Relaxed surfaces of Y3Pt4Si4 (Immm)

Miller indices refer to the conventional cell with roughly a = 13.4 Å, b = 7.0 Å, c = 4.2 Å. A slab's termination, or an adsorbate's site, needn't be the most stable one. Unless it was free, the lattice is the bulk crystal's, which may come from another functional.

A (121) slab (16 Pt, 16 Si and 12 Y atoms), relaxed in r2SCAN:
44
Lattice="7.8708 0 0 -2.622 9.449 0 0 0 24.5368" pbc="T T F"
Y 6.229 0.75 7.919
Pt -0.438 3.724 7.903
Si 0.089 6.033 8.039
Si 4.189 7.429 7.953
Si 1.109 2.042 8.404
Pt 1.931 7.693 8.446
Y 2.694 4.792 8.488
Y -1.125 8.632 8.504
Pt 3.496 1.64 8.67
Pt 5.678 5.787 8.738
Si 5.205 3.321 8.839
Si 1.141 9.137 10.309
Si 0.025 0.883 10.444
Pt 0.351 6.627 10.444
Pt 5.54 1.46 10.74
Y -0.415 3.795 10.661
Pt 4.518 4.647 11.037
Y 3.753 7.79 11.045
Y 2.52 2.187 11.211
Si 2.127 5.167 11.345
Pt -1.033 8.847 11.604
Si -1.649 6.261 11.77
Si 4.909 2.789 12.767
Pt 4.293 0.203 12.933
Si 1.133 3.883 13.192
Y 0.74 6.863 13.325
Y 7.378 1.26 13.492
Pt 6.612 4.404 13.5
Pt 5.591 7.59 13.797
Y 3.675 5.256 13.876
Pt 2.909 2.423 14.093
Si 3.235 8.167 14.093
Si -0.503 9.363 14.227
Si 5.926 5.729 15.698
Pt 5.452 3.263 15.798
Pt -0.236 7.411 15.866
Y 4.385 0.419 16.032
Y 0.566 4.259 16.048
Pt 1.328 1.358 16.091
Si 2.15 7.008 16.133
Si 3.171 3.018 16.498
Si 6.942 1.621 16.584
Pt 3.698 5.326 16.634
Y 4.902 8.301 16.618

A (100) slab (8 Pt, 8 Si and 6 Y atoms), relaxed in r2SCAN with the first 8 atoms held:
22
Lattice="4.1358 0 0 0 6.9582 0 0 0 27.127" pbc="T T F"
Y 2.068 3.479 11.052
Y 2.068 0 12.726
Si 0 2.211 12.726
Si 0 4.747 12.726
Y 2.068 3.479 14.401
Pt 0 1.406 15.052
Pt 0 5.552 15.052
Si 2.068 0 15.723
Y 0 0 7.683
Pt 2.068 2.057 8.489
Pt 2.068 4.901 8.489
Si 0 3.479 8.67
Si 2.068 0 9.723
Pt 0 1.376 10.481
Pt 0 5.582 10.481
Si 0 3.479 16.451
Pt 2.068 2.065 17.109
Pt 2.068 4.893 17.109
Y 0 0 17.913
Y 0 3.479 19.359
Si 2.068 1.266 19.489
Si 2.068 5.693 19.489

A (011) slab (24 Pt, 24 Si and 18 Y atoms), relaxed in r2SCAN:
66
Lattice="8.0945 0 0 0 13.5011 0 0 0 25.9656" pbc="T T F"
Y 8.06 1.842 7.741
Y 8.06 11.659 7.741
Si 2.134 0 8.394
Si 6.259 6.751 8.603
Pt 2.993 2.229 8.664
Pt 7.171 4.497 8.678
Pt 7.171 9.004 8.678
Pt 2.993 11.272 8.664
Si 5.133 3.159 9.271
Si 5.133 10.343 9.271
Si 1.196 3.782 9.456
Si 1.196 9.719 9.456
Y 5.084 0 9.573
Y 1.118 6.751 9.591
Si 4.162 6.751 9.803
Si 8.094 0 9.999
Pt 3.369 4.528 10.408
Pt 3.369 8.973 10.408
Pt 7.276 2.242 10.466
Pt 7.276 11.259 10.466
Y 2.068 1.667 11.205
Y 6.176 5.059 11.222
Y 6.176 8.442 11.222
Y 2.068 11.834 11.205
Pt 0.987 4.438 11.944
Pt 0.987 9.063 11.944
Pt 4.931 2.322 11.954
Pt 4.931 11.179 11.954
Si 4.229 0 12.35
Si 0.232 6.751 12.376
Si 3.194 3.774 12.943
Si 3.194 9.727 12.943
Y 7.193 0 13
Si 7.193 2.977 13.022
Y 3.193 6.751 12.966
Si 7.193 10.524 13.022
Si 2.06 0 13.59
Si 6.157 6.751 13.615
Pt 1.305 2.312 14.022
Pt 5.455 4.428 14.012
Pt 5.455 9.073 14.012
Pt 1.305 11.189 14.022
Y 4.211 1.691 14.743
Y 4.211 11.81 14.743
Y 0.225 5.083 14.76
Y 0.225 8.418 14.76
Pt 3.11 4.508 15.499
Pt 3.11 8.993 15.499
Pt 7.017 2.222 15.558
Pt 7.017 11.279 15.558
Si 2.293 6.751 15.967
Si 6.224 0 16.162
Y 1.174 0 16.375
Y 5.303 6.751 16.392
Si 1.096 2.969 16.51
Si 1.096 10.532 16.51
Si 5.254 3.592 16.695
Si 5.254 9.909 16.695
Pt 3.216 2.254 17.288
Pt 7.394 4.521 17.302
Pt 7.394 8.98 17.302
Pt 3.216 11.247 17.288
Si 4.128 0 17.362
Si 0.158 6.751 17.572
Y 2.326 4.908 18.224
Y 2.326 8.593 18.224

A (411) slab (20 Pt, 20 Si and 15 Y atoms), relaxed in r2SCAN:
55
Lattice="8.0945 0 0 0.179 9.8044 0 0 0 27.0057" pbc="T T F"
Si 1.998 4.311 8.19
Pt 5.122 1.583 8.37
Si 1.189 8.378 8.388
Y 2.19 1.329 8.45
Y 4.159 6.401 8.459
Pt 7.489 0.338 8.733
Y 7.227 3.809 8.769
Pt 6.983 7.345 8.753
Si 4.177 3.616 8.896
Si 5.342 9.035 8.909
Pt 1.346 6.226 9.557
Pt 3.056 8.712 10.019
Si 0.033 1.736 10.576
Si 7.158 5.954 10.762
Pt 4.922 4.755 10.988
Y 5.098 1.289 11.135
Y 2.142 3.716 11.059
Y 0.192 8.637 11.117
Pt 5.365 7.697 11.182
Si 3.145 6.465 11.281
Si 2.163 0.815 11.437
Pt 7.333 3.64 11.981
Pt 0.9 6.127 12.534
Si 6.123 8.984 13.077
Si 5.101 3.378 13.217
Pt 2.846 2.11 13.446
Y 8.094 1.16 13.473
Y 6.161 6.066 13.533
Y 3.17 8.515 13.503
Pt 3.314 5.116 13.56
Si 1.059 3.849 13.788
Si 0.216 8.046 13.929
Pt 5.261 1.099 14.471
Pt 6.922 3.586 15.025
Si 3.997 6.411 15.569
Si 3.015 0.761 15.725
Pt 0.974 9.334 15.824
Y 4.018 3.51 15.947
Y 1.063 5.937 15.871
Y 6.148 8.394 15.888
Pt 1.238 2.472 16.017
Si 7.097 1.272 16.244
Si 6.128 5.491 16.43
Pt 3.283 8.318 16.987
Pt 4.814 1.001 17.449
Si 1.984 3.611 18.11
Si 0.997 7.995 18.097
Y 7.028 3.418 18.237
Pt 6.766 6.889 18.272
Pt 7.451 9.685 18.253
Y 2.001 0.825 18.546
Pt 1.038 5.644 18.636
Y 3.97 5.897 18.555
Si 5.15 8.652 18.617
Si 4.163 2.916 18.815
